Relaxed crystal structures

AgAl5Se8 (P-42m), relaxed in r2SCAN:
{"group": "P-42m", "cell": {"a": 5.469, "c": 11.72}, "sites": [["Ag", "1a", 0, 0, 0], ["Al", "1b", 0.5, 0.5, 0.5], ["Al", "4m", 0, 0.5, 0.2583], ["Se", "4n", 0.2383, 0.2383, 0.3886], ["Se", "4n", 0.265, 0.265, 0.8573]]}

AgGa5Se8 (P-42m), relaxed in r2SCAN:
{"group": "P-42m", "cell": {"a": 5.476, "c": 11.698}, "sites": [["Ag", "1a", 0, 0, 0], ["Ga", "1b", 0.5, 0.5, 0.5], ["Ga", "4m", 0, 0.5, 0.2572], ["Se", "4n", 0.2341, 0.2341, 0.3895], ["Se", "4n", 0.2682, 0.2682, 0.8615]]}

CuAl5S8 (P-42m), relaxed in r2SCAN:
{"group": "P-42m", "cell": {"a": 5.195, "c": 10.605}, "sites": [["Cu", "1a", 0, 0, 0], ["Al", "1b", 0.5, 0.5, 0.5], ["Al", "4m", 0, 0.5, 0.2462], ["S", "4n", 0.2447, 0.2447, 0.3805], ["S", "4n", 0.2533, 0.2533, 0.8719]]}
